Relaxed crystal structures

Lu2SiO5 (P21/c), relaxed in r2SCAN+rVV10:
{"group": "P2_1/c", "cell": {"a": 8.983, "b": 6.643, "c": 6.573, "beta": 102.61}, "sites": [["Lu", "4e", 0.0313, 0.1203, 0.231], ["Lu", "4e", 0.3598, 0.1407, 0.0213], ["Si", "4e", 0.2984, 0.5955, 0.0088], ["O", "4e", 0.1098, 0.1203, 0.9276], ["O", "4e", 0.1143, 0.6436, 0.9845], ["O", "4e", 0.288, 0.0617, 0.3108], ["O", "4e", 0.363, 0.0616, 0.6957], ["O", "4e", 0.3981, 0.7047, 0.5077]]}

Lu2B4O9 (P-1), relaxed in r2SCAN+rVV10:
{"group": "P-1", "cell": {"a": 6.058, "b": 6.3, "c": 7.391, "alpha": 102.94, "beta": 97.45, "gamma": 102.37}, "sites": [["Lu", "2i", 0.0506, 0.09, 0.2888], ["Lu", "2i", 0.3884, 0.6761, 0.3596], ["B", "2i", 0.125, 0.3577, 0.6491], ["B", "2i", 0.1604, 0.6867, 0.9288], ["B", "2i", 0.2358, 0.3344, 0.9803], ["B", "2i", 0.4972, 0.143, 0.1919], ["O", "2i", 0.0029, 0.7942, 0.0254], ["O", "2i", 0.0347, 0.5392, 0.7481], ["O", "2i", 0.0839, 0.8198, 0.4493], ["O", "2i", 0.2672, 0.2633, 0.7858], ["O", "2i", 0.2779, 0.5764, 0.0428], ["O", "2i", 0.281, 0.4082, 0.521], ["O", "2i", 0.3089, 0.8761, 0.8786], ["O", "2i", 0.3661, 0.2859, 0.1463], ["O", "2i", 0.4305, 0.0418, 0.3274]]}

Ba5Si8O21 (C2/c), relaxed in r2SCAN+rVV10:
{"group": "C2/c", "cell": {"a": 32.691, "b": 4.671, "c": 13.859, "beta": 97.9}, "sites": [["Ba", "4a", 0, 0, 0], ["Ba", "8f", 0.1118, 0.4874, 0.4454], ["Ba", "8f", 0.2182, 0.0174, 0.8835], ["Si", "8f", 0.0495, 0.077, 0.7778], ["Si", "8f", 0.0711, 0.4257, 0.1615], ["Si", "8f", 0.1649, 0.4403, 0.2098], ["Si", "8f", 0.1928, 0.059, 0.6014], ["O", "4e", 0, 0.9597, 0.25], ["O", "8f", 0.0429, 0.5004, 0.0628], ["O", "8f", 0.0613, 0.4138, 0.7611], ["O", "8f", 0.0652, 0.0076, 0.3872], ["O", "8f", 0.069, 0.0867, 0.1901], ["O", "8f", 0.1192, 0.4888, 0.1475], ["O", "8f", 0.1595, -0.0217, 0.0062], ["O", "8f", 0.1679, 0.5154, 0.3218], ["O", "8f", 0.1792, 0.1078, 0.1979], ["O", "8f", 0.196, 0.3911, 0.6455], ["O", "8f", 0.2388, -0.0109, 0.5814]]}
